Relaxed structures from a DFT study of the etch step *AlH2 + *H → AlH3(g) (the Al is an adatom, and takes H from the terrace) on Al(111) with 3.6 H per nm² on its terrace

They can include metastable forms and reference structures, such as a clean host or a free molecule. Learned potentials proposed many of the starting structures, and made any amorphous part.

A slab (Al65H6), relaxed in r2SCAN+rVV10 with the first 32 atoms held:
71
Lattice="11.281 0 0 -5.6405 9.7696 0 0 0 22.5" pbc="T T F"
Al 0 1.628 6
Al 2.82 1.628 6
Al 5.641 1.628 6
Al 8.461 1.628 6
Al -1.41 4.071 6
Al 1.41 4.071 6
Al 4.23 4.071 6
Al 7.051 4.071 6
Al -2.82 6.513 6
Al 0 6.513 6
Al 2.82 6.513 6
Al 5.641 6.513 6
Al -4.23 8.956 6
Al -1.41 8.956 6
Al 1.41 8.956 6
Al 4.23 8.956 6
Al 1.41 0.814 8.303
Al 4.23 0.814 8.303
Al 7.051 0.814 8.303
Al 9.871 0.814 8.303
Al 0 3.257 8.303
Al 2.82 3.257 8.303
Al 5.64 3.257 8.303
Al 8.461 3.257 8.303
Al -1.41 5.699 8.303
Al 1.41 5.699 8.303
Al 4.23 5.699 8.303
Al 7.051 5.699 8.303
Al -2.82 8.141 8.303
Al 0 8.141 8.303
Al 2.82 8.141 8.303
Al 5.641 8.141 8.303
Al 4.234 2.466 10.528
Al 7.046 2.464 10.536
Al -2.811 4.901 10.549
Al 2.778 0.011 10.647
Al 5.63 0.008 10.562
Al 8.458 0.003 10.628
Al -1.412 2.444 10.574
Al 1.406 2.465 10.558
Al 0.023 4.901 10.64
Al 2.799 4.893 10.583
Al 5.646 4.908 10.557
Al 4.226 7.346 10.571
Al -4.231 7.362 10.6
Al -1.435 7.366 10.609
Al 11.271 0.014 10.654
Al 1.397 7.356 10.667
Al 8.408 1.717 12.824
Al 2.934 1.756 12.78
Al 4.309 4.092 12.835
Al 7.037 4.075 12.848
Al -2.855 6.416 12.833
Al 2.891 6.415 12.85
Al 5.669 1.646 12.873
Al 0.03 1.652 12.923
Al -1.405 4.053 12.859
Al 5.667 6.545 12.902
Al 4.175 8.893 12.914
Al 1.378 9.021 12.941
Al 1.403 4.023 13.036
Al -0.106 6.611 12.989
Al -4.285 8.97 13.004
Al -1.466 9.054 12.962
H 9.827 0.834 13.721
H 0.919 0.601 14.05
H -2.847 8.763 14.072
H 2.758 8.792 14.052
H 1.391 4.204 14.811
Al 1.43 5.911 14.976
H 1.588 6.277 16.51

A slab (Al65H6), relaxed in r2SCAN+rVV10 with the first 32 atoms held:
71
Lattice="11.281 0 0 -5.6405 9.7696 0 0 0 22.5" pbc="T T F"
Al 0 1.628 6
Al 2.82 1.628 6
Al 5.641 1.628 6
Al 8.461 1.628 6
Al -1.41 4.071 6
Al 1.41 4.071 6
Al 4.23 4.071 6
Al 7.051 4.071 6
Al -2.82 6.513 6
Al 0 6.513 6
Al 2.82 6.513 6
Al 5.641 6.513 6
Al -4.23 8.956 6
Al -1.41 8.956 6
Al 1.41 8.956 6
Al 4.23 8.956 6
Al 1.41 0.814 8.303
Al 4.23 0.814 8.303
Al 7.051 0.814 8.303
Al 9.871 0.814 8.303
Al 0 3.257 8.303
Al 2.82 3.257 8.303
Al 5.64 3.257 8.303
Al 8.461 3.257 8.303
Al -1.41 5.699 8.303
Al 1.41 5.699 8.303
Al 4.23 5.699 8.303
Al 7.051 5.699 8.303
Al -2.82 8.141 8.303
Al 0 8.141 8.303
Al 2.82 8.141 8.303
Al 5.641 8.141 8.303
Al -0.004 9.766 10.54
Al 8.463 0.005 10.641
Al 11.265 0.006 10.583
Al -1.408 2.442 10.591
Al 1.422 2.447 10.571
Al 4.228 2.449 10.585
Al 7.034 2.459 10.571
Al -2.807 4.892 10.557
Al 0.006 4.893 10.648
Al 2.801 4.904 10.586
Al 5.644 4.882 10.593
Al -4.232 7.34 10.619
Al -1.421 7.346 10.611
Al 4.204 7.325 10.591
Al -2.829 9.763 10.607
Al 1.433 7.329 10.659
Al 8.41 1.705 12.841
Al 0.026 1.636 12.891
Al 2.845 1.609 12.873
Al 5.654 1.588 12.875
Al 4.217 4.042 12.852
Al -1.4 4.063 12.898
Al 7.091 4.101 12.882
Al -2.83 6.475 12.908
Al 5.639 6.494 12.88
Al 4.247 8.917 12.918
Al -4.284 8.983 12.893
Al -1.39 9.005 12.891
Al 1.405 8.995 12.909
Al 1.41 3.98 12.96
Al 2.861 6.4 13.013
Al -0.062 6.59 12.952
H 9.817 0.839 13.774
H 5.642 3.244 13.807
H -2.882 8.155 13.824
H 2.812 8.647 13.973
H 2.729 6.411 14.788
Al 1.223 5.615 15.004
H 0.93 5.474 16.556

A slab (Al65H6), relaxed in r2SCAN+rVV10 with the first 32 atoms held:
71
Lattice="11.281 0 0 -5.6405 9.7696 0 0 0 22.5" pbc="T T F"
Al 0 1.628 6
Al 2.82 1.628 6
Al 5.641 1.628 6
Al 8.461 1.628 6
Al -1.41 4.071 6
Al 1.41 4.071 6
Al 4.23 4.071 6
Al 7.051 4.071 6
Al -2.82 6.513 6
Al 0 6.513 6
Al 2.82 6.513 6
Al 5.641 6.513 6
Al -4.23 8.956 6
Al -1.41 8.956 6
Al 1.41 8.956 6
Al 4.23 8.956 6
Al 1.41 0.814 8.303
Al 4.23 0.814 8.303
Al 7.051 0.814 8.303
Al 9.871 0.814 8.303
Al 0 3.257 8.303
Al 2.82 3.257 8.303
Al 5.64 3.257 8.303
Al 8.461 3.257 8.303
Al -1.41 5.699 8.303
Al 1.41 5.699 8.303
Al 4.23 5.699 8.303
Al 7.051 5.699 8.303
Al -2.82 8.141 8.303
Al 0 8.141 8.303
Al 2.82 8.141 8.303
Al 5.641 8.141 8.303
Al 5.628 9.767 10.527
Al 2.818 0.01 10.65
Al 5.625 0.038 10.579
Al 8.457 0.001 10.574
Al -1.408 2.472 10.567
Al 1.397 2.468 10.555
Al 7.038 2.458 10.608
Al -2.818 4.882 10.558
Al 2.791 4.884 10.613
Al 5.632 4.881 10.638
Al -4.229 7.329 10.578
Al 1.391 7.328 10.603
Al 4.234 7.322 10.56
Al -1.429 7.357 10.571
Al 4.233 2.43 10.677
Al -0.004 4.891 10.667
Al -0.001 1.505 12.799
Al -4.319 8.916 12.833
Al 2.746 1.623 12.937
Al 8.548 1.641 12.879
Al -1.373 4.096 12.944
Al 7.153 4.122 12.942
Al -2.803 6.491 12.88
Al 5.643 6.508 12.884
Al -0.061 6.619 12.856
Al 2.837 6.553 12.897
Al 4.205 8.926 12.875
Al -1.382 9.021 12.924
Al 1.428 8.983 12.873
Al 5.782 1.667 12.999
Al 1.365 4.029 12.973
Al 4.12 4.094 12.955
H 1.343 5.812 13.78
H -2.867 8.171 13.766
H 3.696 0.57 14.029
H -0.021 3.909 14.115
H 5.692 1.767 14.771
Al 5.642 3.472 14.987
H 5.662 3.8 16.537

A slab (Al64H3), relaxed in r2SCAN+rVV10 with the first 32 atoms held:
67
Lattice="11.281 0 0 -5.6405 9.7696 0 0 0 22.5" pbc="T T F"
Al 0 1.628 6
Al 2.82 1.628 6
Al 5.641 1.628 6
Al 8.461 1.628 6
Al -1.41 4.071 6
Al 1.41 4.071 6
Al 4.23 4.071 6
Al 7.051 4.071 6
Al -2.82 6.513 6
Al 0 6.513 6
Al 2.82 6.513 6
Al 5.641 6.513 6
Al -4.23 8.956 6
Al -1.41 8.956 6
Al 1.41 8.956 6
Al 4.23 8.956 6
Al 1.41 0.814 8.303
Al 4.23 0.814 8.303
Al 7.051 0.814 8.303
Al 9.871 0.814 8.303
Al 0 3.257 8.303
Al 2.82 3.257 8.303
Al 5.64 3.257 8.303
Al 8.461 3.257 8.303
Al -1.41 5.699 8.303
Al 1.41 5.699 8.303
Al 4.23 5.699 8.303
Al 7.051 5.699 8.303
Al -2.82 8.141 8.303
Al 0 8.141 8.303
Al 2.82 8.141 8.303
Al 5.641 8.141 8.303
Al 2.815 0 10.609
Al 5.645 0.018 10.573
Al 8.464 0.003 10.589
Al 11.274 0.001 10.553
Al -1.397 2.464 10.593
Al 1.399 2.453 10.587
Al 4.219 2.45 10.601
Al 7.057 2.454 10.593
Al -2.82 4.884 10.571
Al 2.808 4.891 10.607
Al 5.638 4.893 10.591
Al -4.226 7.336 10.602
Al -1.432 7.349 10.583
Al 1.408 7.328 10.604
Al 4.242 7.338 10.574
Al 0.005 4.887 10.663
Al -0.014 1.509 12.834
Al 2.799 1.621 12.913
Al 8.488 1.648 12.917
Al 5.652 1.655 12.912
Al -1.404 4.087 12.949
Al 4.221 4.079 12.916
Al 7.049 4.07 12.915
Al -2.824 6.459 12.9
Al 2.869 6.538 12.896
Al 5.658 6.508 12.898
Al -0.059 6.608 12.856
Al -4.271 8.939 12.886
Al 4.216 8.931 12.905
Al -1.375 9.023 12.894
Al 1.433 8.98 12.894
Al 1.416 4.021 12.962
H 1.368 5.766 13.761
H -2.834 8.133 13.803
H -0.006 3.832 14.063

A slab (Al65H6), relaxed in r2SCAN+rVV10 with the first 32 atoms held:
71
Lattice="11.281 0 0 -5.6405 9.7696 0 0 0 22.5" pbc="T T F"
Al 0 1.628 6
Al 2.82 1.628 6
Al 5.641 1.628 6
Al 8.461 1.628 6
Al -1.41 4.071 6
Al 1.41 4.071 6
Al 4.23 4.071 6
Al 7.051 4.071 6
Al -2.82 6.513 6
Al 0 6.513 6
Al 2.82 6.513 6
Al 5.641 6.513 6
Al -4.23 8.956 6
Al -1.41 8.956 6
Al 1.41 8.956 6
Al 4.23 8.956 6
Al 1.41 0.814 8.303
Al 4.23 0.814 8.303
Al 7.051 0.814 8.303
Al 9.871 0.814 8.303
Al 0 3.257 8.303
Al 2.82 3.257 8.303
Al 5.64 3.257 8.303
Al 8.461 3.257 8.303
Al -1.41 5.699 8.303
Al 1.41 5.699 8.303
Al 4.23 5.699 8.303
Al 7.051 5.699 8.303
Al -2.82 8.141 8.303
Al 0 8.141 8.303
Al 2.82 8.141 8.303
Al 5.641 8.141 8.303
Al -4.233 7.331 10.54
Al 2.82 9.757 10.538
Al 2.815 0.024 10.578
Al 11.278 0 10.565
Al 1.404 2.44 10.63
Al -1.414 2.477 10.629
Al 4.219 2.456 10.615
Al 7.065 2.465 10.574
Al -2.798 4.887 10.646
Al -0.026 4.879 10.644
Al 2.845 4.878 10.576
Al 5.624 4.876 10.565
Al -1.407 7.307 10.593
Al 1.408 7.32 10.56
Al 4.23 7.325 10.568
Al -0.01 9.753 10.577
Al 8.416 1.482 12.779
Al 1.529 4.139 12.812
Al -2.929 6.627 12.802
Al -0.069 1.631 12.92
Al 5.664 1.625 12.851
Al 7.097 4.106 12.924
Al 0.014 6.497 12.947
Al 2.838 6.548 12.865
Al 5.621 6.538 12.869
Al -1.403 8.933 12.883
Al 1.389 8.898 12.871
Al 4.224 8.941 12.881
Al -4.29 9 12.866
Al 2.803 1.575 13.022
Al 4.342 4.111 13.023
Al -1.412 4.089 13.069
H -0.524 2.898 14.085
H 8.405 3.826 14.088
H -0.902 5.493 14.099
H 2.907 1.754 14.823
H 4.217 3.956 14.835
Al 2.632 3.413 15.081
H 2.065 3.717 16.527

A slab (Al65H6), relaxed in r2SCAN+rVV10 with the first 32 atoms held:
71
Lattice="11.281 0 0 -5.6405 9.7696 0 0 0 22.5" pbc="T T F"
Al 0 1.628 6
Al 2.82 1.628 6
Al 5.641 1.628 6
Al 8.461 1.628 6
Al -1.41 4.071 6
Al 1.41 4.071 6
Al 4.23 4.071 6
Al 7.051 4.071 6
Al -2.82 6.513 6
Al 0 6.513 6
Al 2.82 6.513 6
Al 5.641 6.513 6
Al -4.23 8.956 6
Al -1.41 8.956 6
Al 1.41 8.956 6
Al 4.23 8.956 6
Al 1.41 0.814 8.303
Al 4.23 0.814 8.303
Al 7.051 0.814 8.303
Al 9.871 0.814 8.303
Al 0 3.257 8.303
Al 2.82 3.257 8.303
Al 5.64 3.257 8.303
Al 8.461 3.257 8.303
Al -1.41 5.699 8.303
Al 1.41 5.699 8.303
Al 4.23 5.699 8.303
Al 7.051 5.699 8.303
Al -2.82 8.141 8.303
Al 0 8.141 8.303
Al 2.82 8.141 8.303
Al 5.641 8.141 8.303
Al 2.816 9.767 10.54
Al 0.007 0.006 10.561
Al 2.812 0.005 10.587
Al 5.621 0.003 10.576
Al -1.417 2.46 10.628
Al 4.218 2.462 10.638
Al 7.06 2.463 10.585
Al -2.815 4.89 10.641
Al -0.011 4.869 10.621
Al 2.811 4.86 10.58
Al 5.616 4.879 10.568
Al -1.42 7.31 10.605
Al 1.402 7.328 10.55
Al 4.227 7.324 10.556
Al 7.044 7.325 10.556
Al 1.384 2.465 10.678
Al 8.43 1.478 12.808
Al 2.862 6.545 12.818
Al -0.051 1.578 12.928
Al 5.67 1.624 12.89
Al 7.05 4.099 12.913
Al 0.042 6.536 12.876
Al 5.648 6.526 12.869
Al -2.877 6.588 12.866
Al 1.405 8.916 12.867
Al 4.244 8.923 12.871
Al -4.257 8.963 12.891
Al -1.404 8.952 12.894
Al 2.801 1.585 12.96
Al -1.437 4.041 12.96
Al 4.298 4.097 13.036
Al 1.459 4.169 12.976
H -1.47 5.719 13.787
H -0.39 2.998 13.992
H 8.424 3.703 14.007
H 4.105 4.099 14.841
H 1.566 4.161 14.79
Al 2.804 3.048 15.136
H 2.762 2.554 16.64

A slab (Al65H6), relaxed in r2SCAN+rVV10 with the first 32 atoms held:
71
Lattice="11.281 0 0 -5.6405 9.7696 0 0 0 22.5" pbc="T T F"
Al 0 1.628 6
Al 2.82 1.628 6
Al 5.641 1.628 6
Al 8.461 1.628 6
Al -1.41 4.071 6
Al 1.41 4.071 6
Al 4.23 4.071 6
Al 7.051 4.071 6
Al -2.82 6.513 6
Al 0 6.513 6
Al 2.82 6.513 6
Al 5.641 6.513 6
Al -4.23 8.956 6
Al -1.41 8.956 6
Al 1.41 8.956 6
Al 4.23 8.956 6
Al 1.41 0.814 8.303
Al 4.23 0.814 8.303
Al 7.051 0.814 8.303
Al 9.871 0.814 8.303
Al 0 3.257 8.303
Al 2.82 3.257 8.303
Al 5.64 3.257 8.303
Al 8.461 3.257 8.303
Al -1.41 5.699 8.303
Al 1.41 5.699 8.303
Al 4.23 5.699 8.303
Al 7.051 5.699 8.303
Al -2.82 8.141 8.303
Al 0 8.141 8.303
Al 2.82 8.141 8.303
Al 5.641 8.141 8.303
Al 2.826 9.755 10.538
Al 0.006 0.009 10.574
Al 2.836 0.025 10.575
Al -1.411 2.466 10.565
Al 1.425 2.453 10.63
Al 7.069 2.47 10.631
Al -2.811 4.897 10.645
Al -0.008 4.896 10.594
Al 2.826 4.877 10.605
Al 5.637 4.864 10.594
Al -4.23 7.332 10.556
Al -1.412 7.317 10.595
Al 1.419 7.313 10.556
Al 4.233 7.323 10.571
Al 0.004 9.759 10.566
Al 4.237 2.469 10.651
Al 8.507 1.473 12.79
Al -0.014 1.623 12.884
Al 5.714 1.606 12.895
Al -1.422 4.029 12.939
Al 1.337 4.108 12.928
Al 7.077 4.144 12.943
Al 0.032 6.55 12.885
Al 5.648 6.523 12.886
Al -2.864 6.605 12.858
Al 2.811 6.564 12.869
Al 1.419 8.935 12.881
Al 4.254 8.91 12.879
Al -4.245 8.98 12.877
Al -1.383 8.956 12.875
Al 2.844 1.59 13.021
Al 4.17 4.182 12.993
H -1.456 5.746 13.774
H 6.106 3.01 13.947
H 8.476 3.777 14.032
H 2.932 1.752 14.821
H 4.158 3.993 14.794
Al 2.602 3.394 15.114
H 2.151 3.655 16.609
